Relaxed crystal structures

SrLaTi2O5N (Pc), relaxed in r2SCAN:
{"group": "Pn", "cell": {"a": 5.592, "b": 5.568, "c": 7.786, "beta": 90.07}, "sites": [["La", "2a", 0.997, 0.744, 0.25], ["Sr", "2a", 0.5045, 0.2613, 0.2482], ["Ti", "2a", 0.9921, 0.2393, -0.0012], ["Ti", "2a", 0.5099, 0.7614, -0.0029], ["O", "2a", 0.0561, 0.2574, 0.2416], ["O", "2a", 0.4405, 0.7409, 0.2414], ["N", "2a", 0.7555, -0.0013, 0.0195], ["O", "2a", 0.2556, 0.9967, 0.9602], ["O", "2a", 0.2692, 0.4865, 0.9597], ["O", "2a", 0.7652, 0.5068, 0.0226]]}

SrLaTi2O5N (Pc), relaxed in HSEsol:
{"group": "Pn", "cell": {"a": 5.531, "b": 5.505, "c": 7.695, "beta": 90.05}, "sites": [["La", "2a", 0.997, 0.7436, 0.25], ["Sr", "2a", 0.5037, 0.2594, 0.2485], ["Ti", "2a", 0.9921, 0.2395, -0.0016], ["Ti", "2a", 0.5101, 0.7604, -0.0029], ["O", "2a", 0.0542, 0.2587, 0.243], ["O", "2a", 0.4399, 0.7408, 0.2428], ["N", "2a", 0.7556, -0.0021, 0.0203], ["O", "2a", 0.2557, 0.9989, 0.9617], ["O", "2a", 0.2655, 0.4888, 0.9617], ["O", "2a", 0.7621, 0.5061, 0.0235]]}

SrLaTiTaO4N2 (P1), relaxed in r2SCAN:
{"group": "P1", "cell": {"a": 5.645, "b": 5.606, "c": 5.698, "alpha": 60, "beta": 59.18, "gamma": 60.72}, "sites": [["La", "1a", 0.25, 0.25, 0.25], ["Sr", "1a", 0.7416, 0.7487, 0.7595], ["Ti", "1a", 0.0023, -0.0057, 0.0268], ["Ta", "1a", 0.4954, 0.4958, 0.4929], ["N", "1a", 0.7001, 0.2151, 0.3049], ["N", "1a", 0.2469, 0.763, 0.2424], ["O", "1a", 0.2554, 0.8391, 0.6941], ["O", "1a", 0.6952, 0.2791, 0.789], ["O", "1a", 0.1859, 0.3109, 0.8048], ["O", "1a", 0.7926, 0.7077, 0.226]]}

SrTi2SnO6 (R32), relaxed in r2SCAN:
{"group": "R32", "cell": {"a": 5.533, "c": 13.498}, "sites": [["Sn", "3a", 0, 0, 0], ["Sr", "3b", 0, 0, 0.5], ["Ti", "6c", 0, 0, 0.2497], ["O", "9d", 0.5391, 0, 0], ["O", "9e", 0.4671, 0, 0.5]]}

Li2SrTiSe4 (I-42m), relaxed in r2SCAN:
{"group": "I-42m", "cell": {"a": 6.961, "c": 8.176}, "sites": [["Sr", "2a", 0, 0, 0], ["Ti", "2b", 0, 0, 0.5], ["Li", "4d", 0, 0.5, 0.25], ["Se", "8i", 0.2005, 0.2005, 0.335]]}

SrAg2TiS4 (I-42m), relaxed in r2SCAN:
{"group": "I-42m", "cell": {"a": 6.859, "c": 7.791}, "sites": [["Sr", "2a", 0, 0, 0], ["Ti", "2b", 0, 0, 0.5], ["Ag", "4d", 0, 0.5, 0.25], ["S", "8i", 0.193, 0.193, 0.3343]]}

SrYTiN3 (C2/c), relaxed in r2SCAN:
{"group": "C2/c", "cell": {"a": 5.798, "b": 10.818, "c": 11.753, "beta": 89.23}, "sites": [["Sr", "8f", 0.7768, 0.7119, 0.1489], ["Y", "8f", 0.8015, 0.3892, 0.0778], ["Ti", "8f", 0.7292, 0.508, 0.3403], ["N", "4e", 0, 0.4846, 0.25], ["N", "4e", 0, 0.9218, 0.25], ["N", "8f", 0.7022, 0.6787, 0.3834], ["N", "8f", 0.7987, 0.417, 0.4687]]}

SrLaTiN3 (P4/nmm), relaxed in r2SCAN:
{"group": "P4/nmm", "origin": 2, "cell": {"a": 3.839, "c": 12.979}, "sites": [["Sr", "2c", 0.25, 0.25, 0.7026], ["La", "2c", 0.25, 0.25, 0.0978], ["Ti", "2c", 0.25, 0.25, 0.4479], ["N", "2c", 0.25, 0.25, 0.3067], ["N", "2c", 0.25, 0.25, 0.9081], ["N", "2b", 0.75, 0.25, 0.5]]}

SrLaTiN3 (C2/c), relaxed in r2SCAN:
{"group": "C2/c", "cell": {"a": 5.81, "b": 11.058, "c": 12.248, "beta": 92.9}, "sites": [["La", "8f", 0.7486, 0.6992, 0.1456], ["Sr", "8f", 0.7567, 0.3856, 0.0749], ["Ti", "8f", 0.7328, 0.4943, 0.3361], ["N", "4e", 0, 0.4976, 0.25], ["N", "4e", 0, 0.9057, 0.25], ["N", "8f", 0.6594, 0.6598, 0.3654], ["N", "8f", 0.781, 0.3936, 0.4615]]}

SrLaTiN3 (C2/c), relaxed in HSEsol:
{"group": "C2/c", "cell": {"a": 5.759, "b": 10.94, "c": 12.264, "beta": 91.48}, "sites": [["Sr", "8f", 0.7688, 0.7082, 0.1448], ["La", "8f", 0.7738, 0.3922, 0.0782], ["Ti", "8f", 0.7326, 0.5092, 0.336], ["N", "4e", 0, 0.5009, 0.25], ["N", "4e", 0, 0.9244, 0.25], ["N", "8f", 0.6857, 0.6737, 0.3821], ["N", "8f", 0.7914, 0.4145, 0.4583]]}
